Relaxed structures: amorphous Si51La31Y18 oxide

A learned potential made each cell by melting and quenching, and set its density. DFT then relaxed only the atoms.

A cell of the glass (La9O51Si15Y5), relaxed in r2SCAN:
80
Lattice="10.4762 0 0 0 10.4762 0 0 0 10.4762" pbc="T T T"
O 3.152 5.056 0.146
O 10.334 7.581 0.57
Si 7.846 10.416 0.635
O 7.077 1.358 0.702
O 4.762 9.597 0.744
O 6.817 5.069 0.81
O 1.976 0.943 0.981
La 4.693 1.323 1.285
Si 3.035 5.159 1.725
La 10.26 3.167 1.951
O 7.907 9.66 2.041
O 1.481 4.735 2.131
Si 7.499 5.582 2.241
O 7.385 7.172 2.183
O 4.113 3.964 2.335
O 3.208 6.63 2.381
Si 1.877 0.409 2.506
O 9.063 5.233 2.492
O 1.248 9.372 2.502
La 0.532 6.911 2.73
Si 7.553 8.505 3.13
O 3.36 0.477 3.19
O 0.894 1.438 3.332
O 6.047 2.355 3.286
O 6.45 4.964 3.352
Si 5.279 3.843 3.473
O 8.697 2.834 3.683
La 3.853 8.498 3.83
O 6.143 8.645 3.869
O 8.945 8.242 4.021
Si 7.45 1.908 4.137
O 7.961 0.429 4.301
Y 10.124 10.426 4.655
O 2.034 6.948 4.821
O 4.562 3.898 4.894
O 1.293 4.204 5.062
La 2.611 1.997 5.157
O 1.89 10.212 5.357
O 7.098 2.467 5.652
La 9.326 4.019 5.761
Si 1.653 5.644 5.764
O 7.616 5.713 5.915
Y 8.774 7.516 6.24
O 4.521 8.315 6.177
O 0.047 1.855 6.295
O 0.122 6.138 6.262
O 5.431 0.409 6.383
O 9.844 9.409 6.427
La 5.504 5.422 6.462
Si 6.242 1.754 6.879
O 2.81 5.472 6.908
O 7.091 8.811 7.045
Si 5.537 9.305 6.974
La 1.76 8.625 7.12
O 2.45 1.909 7.449
O 5.375 2.995 7.429
Si 0.857 1.737 7.714
O 7.3 1.317 8.036
O 8.645 3.924 8.01
Y 8.753 10.074 8.239
O 0.47 0.392 8.489
O 9.808 8.005 8.502
O 4.987 9.38 8.519
O 0.625 3.118 8.647
La 3.326 3.832 8.803
O 6.013 5.136 8.836
Si 9.795 4.007 9.121
O 2.2 8.682 9.178
O 10.399 5.49 9.412
Y 6.909 3.016 9.516
O 8.084 6.625 9.727
Si 9.68 6.937 9.709
Si 6.587 6.098 9.996
Si 5.516 8.934 9.988
O 7.103 9.46 9.976
O 4.835 2.671 10.059
O 5.573 7.323 10.167
O 9.122 3.355 10.435
Y 0.927 9.633 10.444
O 9.306 0.075 10.456

A cell of the glass (La9O51Si15Y5), relaxed in r2SCAN:
80
Lattice="10.4762 0 0 0 10.4762 0 0 0 10.4762" pbc="T T T"
O 7.533 2.544 0.117
O 3.801 7.039 0.216
Si 4.562 5.692 0.761
Si 4.1 1.469 0.913
La 6.026 8.713 0.983
O 10.312 6.865 1.061
O 6.022 6.136 1.25
O 6.987 0.279 1.37
O 4.146 10.409 1.424
Si 6.964 1.862 1.503
O 2.753 2.172 1.462
O 5.318 2.297 1.587
O 0.562 4.13 1.606
O 1.827 9.197 1.734
O 3.53 5.05 1.847
La 0.604 0.793 1.881
La 8.244 5.846 1.938
La 1.946 6.798 2.274
O 8.002 8.156 2.513
Si 3.19 9.613 2.549
O 7.743 2.54 2.722
O 3.991 8.272 2.84
Si 0.352 4.028 3.222
O 9.543 10.274 3.217
Y 3.354 3.282 3.33
O 0.351 2.457 3.616
O 9.58 4.957 3.647
O 2.731 0.238 3.654
Si 8.77 8.928 3.707
O 1.712 4.711 3.915
O 7.076 6.074 4.033
O 5.088 4.11 4.248
O 9.968 7.866 4.285
La 8.657 1.576 4.648
Si 5.846 5.423 4.836
O 2.15 7.533 4.765
O 7.906 9.456 4.974
O 4.618 6.504 5.121
O 3.118 2.581 5.431
Si 0.64 7.881 5.492
Si 3.605 7.665 5.643
Y 8.663 5.772 5.66
O 6.723 1.328 5.801
O 4.136 9.161 5.789
Y 2.514 0.428 5.88
O 9.505 3.772 6.058
O 6.606 4.78 6.127
Y 5.256 2.818 6.231
O 0.818 9.298 6.207
O 0.295 6.529 6.31
La 2.171 4.905 6.377
O 10.383 1.419 6.737
La 6.458 9.754 6.81
O 3.1 7.101 7.101
O 7.852 7.346 7.14
O 4.397 0.921 7.266
Si 10.092 2.933 7.282
O 4.274 4.406 7.581
O 1.021 3.534 7.848
O 2.311 10.303 8.315
O 6.312 3.094 8.405
O 7.7 0.715 8.519
O 9.019 2.958 8.517
Si 3.841 0.292 8.647
La 10.235 10.404 8.56
Si 5.468 4.516 8.673
Si 7.671 6.91 8.683
O 6.515 5.734 8.794
Si 7.627 2.252 9.001
Y 2.705 7.981 9.029
O 4.592 9.415 9.103
O 9.076 6.235 9.3
O 0.447 8.293 9.346
O 1.355 5.94 9.584
O 7.296 8.163 9.6
O 3.961 1.493 9.775
Si 0.012 6.824 9.924
La 1.669 3.551 10.137
O 4.636 4.504 10.091
O 0.489 1.402 10.152

A cell of the glass (La9O51Si15Y5), relaxed in r2SCAN:
80
Lattice="10.4762 0 0 0 10.4762 0 0 0 10.4762" pbc="T T T"
O 6.892 6.7 0.007
O 1.464 2.772 0.122
O 1.156 7.281 0.281
O 9.392 5.444 0.356
O 2.615 10.017 0.35
Si 3.905 9.084 0.793
O 5.271 9.997 0.858
Si 0.024 6.457 1.046
La 5.044 5.259 1.053
O 5.512 2.476 1.495
La 7.408 8.57 1.793
La 3.124 1.728 1.878
O 3.142 4.024 1.924
O 9.615 7.558 1.868
O 8.988 0.07 2.037
O 0.782 5.441 2.129
La 0.776 9.248 2.177
O 3.432 8.797 2.409
O 9.377 2.673 2.484
O 3.289 6.385 2.632
O 5.602 7.172 2.612
Si 2.304 5.115 2.761
Si 8.708 1.303 3.052
Si 5.86 2.578 3.086
O 6.203 4.201 3.271
O 7.125 1.584 3.38
Si 4.253 7.642 3.405
O 1.437 0.841 3.592
O 4.513 2.207 3.899
O 8.011 6.037 4.087
La 9.951 4.54 4.229
O 1.915 4.555 4.198
O 7.603 9.1 4.175
O 0.743 8.541 4.398
O 4.937 8.971 4.407
O 9.36 0.877 4.54
Si 6.91 4.981 4.589
Si 0.489 1.132 4.911
O 3.641 7.098 4.951
Si 6.352 9.189 5.199
O 7.738 3.771 5.316
O 0.47 2.68 5.385
O 5.695 5.54 5.514
La 9.243 8.19 5.714
Y 2.514 9.15 5.701
O 6.203 0.209 5.905
La 2.884 3.011 5.866
O 1.006 0.276 6.18
Si 4.341 6.179 6.172
O 9.795 5.844 6.263
O 6.802 8.232 6.445
O 3.315 5.048 6.642
O 3.64 0.513 6.667
La 8.098 2.029 6.804
Si 5.182 0.592 7.142
O 8.862 10.112 7.433
O 4.544 7.062 7.522
O 5.764 2.018 7.658
O 2.06 8.683 7.736
Si 9.767 5.248 7.781
O 9.401 3.66 8.026
O 2.172 2.575 8.098
O 0.65 5.642 8.512
O 8.413 6.025 8.487
O 5.367 10.105 8.453
Y 1.885 0.233 8.6
Y 6.189 8.077 8.619
Y 2.466 6.718 8.889
Si 8.852 10.321 9.047
O 8.054 1.312 9.306
Si 2.677 3.171 9.532
O 10.358 0.231 9.589
O 3.301 4.673 9.681
O 7.959 9.193 9.805
Y 5.866 1.352 9.983
O 3.801 2.035 9.983
Si 7.943 5.556 9.99
O 7.263 4.125 10.244
O 4.156 7.762 10.345
La 9.638 2.782 10.446

A cell of the glass (La9O51Si15Y5), relaxed in r2SCAN:
80
Lattice="10.4762 0 0 0 10.4762 0 0 0 10.4762" pbc="T T T"
O 4.589 0.699 0.051
Y 0.727 2.381 0.113
La 4.644 3.604 0.133
O 6.8 2.682 0.178
O 3.451 8.133 0.154
O 5.514 6.15 0.321
O 0.725 6.305 0.635
Y 7.617 6.718 0.638
La 6.831 0.263 0.92
Si 8.102 3.28 1.015
O 2.201 0.276 1.193
Si 1.961 5.45 1.173
Si 3.744 0.724 1.45
O 1.741 3.912 1.551
La 1.19 8.517 1.69
O 7.582 4.622 1.778
O 9.171 7.83 1.837
O 8.504 2.047 2
O 3.87 2.243 1.965
O 4.751 10.193 2.345
O 2.536 6.378 2.425
O 4.595 4.864 2.868
O 4.888 7.575 2.945
O 7.687 9.725 2.917
Si 8.819 8.598 3.215
Si 3.963 6.282 3.277
Si 4.433 9.059 3.495
O 2.829 9.039 3.589
O 10.16 9.451 3.667
Y 6.512 4.196 3.822
La 2.561 3.16 3.888
O 6.38 1.985 4.028
La 8.791 1.099 4.141
O 0.516 2.069 4.253
O 8.283 7.558 4.334
O 3.721 1.248 4.674
O 1.192 5.105 4.724
O 8.487 4.886 4.785
O 3.502 6.28 4.863
O 5.298 9.277 4.852
Si 5.154 1.871 5.125
O 6.23 5.975 5.171
Si 7.824 6.314 5.253
O 4.892 3.462 5.441
La 1.686 10.048 5.408
Si 1.941 6.298 5.541
O 1.271 7.737 5.612
Y 10.33 3.671 5.789
O 8.857 2.075 6.227
O 5.741 0.94 6.356
Si 5.274 9.831 6.389
O 1.809 2.877 6.684
O 8.174 6.692 6.793
Y 4.697 5.337 6.925
O 3.755 9.716 6.912
O 2.274 5.764 7.045
O 6.362 9.054 7.331
O 9.454 4.592 7.624
O 0.912 10.152 7.596
Si 8.152 5.542 7.945
O 6.802 4.653 7.989
Si 2.365 3.11 8.174
O 8.928 9.232 8.194
La 8.089 2.403 8.308
O 3.892 3.716 8.317
O 4.42 6.849 8.489
Si 7.346 9.386 8.605
La 0.635 6.203 8.754
Si 10.308 9.913 8.781
O 7.082 0.457 8.999
O 1.281 3.971 9.091
La 2.99 9.925 9.089
O 2.383 1.789 9.179
O 8.619 6.279 9.31
O 9.939 0.835 9.539
O 0.65 8.873 9.768
O 7.047 8.64 10.028
Si 4.215 6.812 10.072
O 9.266 3.472 10.392
O 3.104 5.556 10.456

A cell of the glass (La9O51Si15Y5), relaxed in r2SCAN:
80
Lattice="10.4762 0 0 0 10.4762 0 0 0 10.4762" pbc="T T T"
O 5.363 0.28 0.402
O 10.084 0.434 0.444
O 9.257 3.596 0.548
O 1.804 4.584 0.611
La 7.73 1.104 0.797
Si 2.811 5.868 0.872
O 6.571 3.126 1.308
La 0.789 9.103 1.417
Y 2.292 2.614 1.541
O 1.796 6.97 1.488
O 7.388 5.592 1.748
O 4.581 8.172 1.69
O 4.034 5.265 1.814
La 7.118 7.975 1.845
La 10.247 5.1 2.017
O 2.255 0.367 2.112
Si 6.969 4.196 2.434
O 9.478 7.579 2.417
O 7.915 10.184 2.801
O 0.72 3.352 2.97
O 4.62 0.969 3.257
Si 4.347 8.057 3.282
O 8.196 3.638 3.372
Si 3.169 0.296 3.479
O 5.721 4.376 3.461
Si 4.173 5.013 3.531
O 3.198 3.681 3.605
O 3.716 6.617 3.805
O 3.248 9.141 3.861
O 5.806 8.156 3.962
Si 9.718 7.713 4.054
O 9.953 9.349 4.237
Si 8.62 10.351 4.262
O 9.199 1.401 4.395
O 0.5 6.778 4.377
O 2.494 1.206 4.631
Y 4.777 2.435 4.793
Si 8.449 2.813 4.779
O 8.46 7.242 4.927
Y 1.318 3.111 5.077
O 4.37 4.803 5.36
O 7.034 2.444 5.512
O 9.538 3.631 5.634
O 7.691 10.047 5.569
La 2.293 7.014 5.886
Y 6.686 7.992 6.055
O 1.58 4.917 6.444
O 6.756 5.712 6.388
O 4.786 0.901 6.468
Si 5.17 5.499 6.627
O 4.617 7.061 6.751
La 9.214 5.697 6.974
O 2.551 2.195 7.052
Y 6.861 0.934 7.236
O 2.561 9.856 7.204
Si 3.367 0.824 7.299
O 0.807 7.958 7.448
O 4.747 4.589 7.903
O 8.204 7.613 7.968
O 6.358 9.356 8.143
Si 1.3 9.294 8.179
O 0.259 0.071 8.327
La 2.295 4.037 8.602
O 10.418 4.477 8.713
O 7.898 4.412 8.811
O 3.876 0.672 8.864
O 9.222 2.031 8.991
O 6.246 1.948 9.125
Si 7.33 8.368 9.082
Si 9.203 3.678 9.423
Si 0.079 1.158 9.545
O 1.871 9.019 9.693
La 4.267 8.684 9.835
Si 4.88 1.478 9.902
O 1.333 2.099 9.882
O 3.53 6.226 9.94
O 6.317 7.331 9.9
La 5.855 4.742 9.968
O 7.987 9.201 10.316
O 4.062 2.783 10.426

A cell of the glass (La9O49Si14Y5), relaxed in r2SCAN:
77
Lattice="10.3542 0 0 0 10.3542 0 0 0 10.3542" pbc="T T T"
O 0.895 10.045 0.002
Si 2.895 2.725 0.433
O 8.335 4.974 0.363
O 3.691 4.169 0.643
O 3.893 1.433 0.659
O 8.058 9.843 0.848
Si 4.398 10.236 0.887
La 9.756 1.207 1.145
La 7.523 7.116 1.099
O 6.155 3.68 1.205
La 0.203 4.973 1.162
O 1.547 2.71 1.305
Y 1.339 8.135 1.294
O 5.297 6.234 1.538
Si 4.891 4.717 1.638
O 3.317 9.3 1.572
O 9.68 7.143 1.857
O 5.632 0.152 1.958
Si 7.21 10.009 2.211
O 1.787 6.151 2.44
O 7.74 0.972 2.991
O 7.209 8.622 3.002
Y 5.811 2.3 3.099
O 4.612 4.202 3.145
O 9.615 4.088 3.21
O 0.914 9.091 3.203
O 7.546 5.787 3.424
O 0.124 1.247 3.455
O 4.109 1.427 3.941
La 3.561 9.501 4.034
Si 8.345 4.529 4.111
Si 2.01 6.211 4.055
O 3.314 7.139 4.245
La 9.137 7.607 4.317
Si 0.54 10.24 4.268
La 2.153 2.543 4.381
O 7.323 3.273 4.38
La 5.43 6.22 4.539
O 2.216 4.776 4.785
O 0.747 6.725 4.933
O 1.848 0.227 5.137
Y 8.559 1.458 5.105
O 5.324 8.604 5.103
O 9.595 9.823 5.116
O 8.763 5.129 5.598
O 7.022 0.132 6.05
O 0.037 2.514 6.04
O 7.47 7.729 6.171
Si 6.443 8.986 6.179
Y 0.543 4.888 6.447
O 2.694 2.909 6.704
O 5.588 5.582 6.689
O 8.25 2.173 7.267
Si 9.835 2.371 7.594
Y 7.628 5.892 7.592
O 1.948 6.119 7.644
O 5.665 9.136 7.633
O 9.785 6.519 7.771
Si 3.105 1.954 7.918
O 4.706 1.892 8.039
O 0.93 8.692 8.109
O 2.444 0.479 8.188
La 4.045 5.082 8.246
O 10.234 0.939 8.362
La 6.681 1.032 8.427
O 10.204 3.718 8.353
Si 0.834 7.064 8.388
Si 1.05 10.183 8.73
O 6.532 4.27 8.967
O 4.128 7.26 8.993
Si 5.374 8.218 8.962
O 2.591 2.867 9.212
O 6.777 7.417 9.176
O 0.969 6.776 9.98
O 5.183 9.551 9.991
O 7.961 2.329 10.288
Si 7.288 3.808 10.312
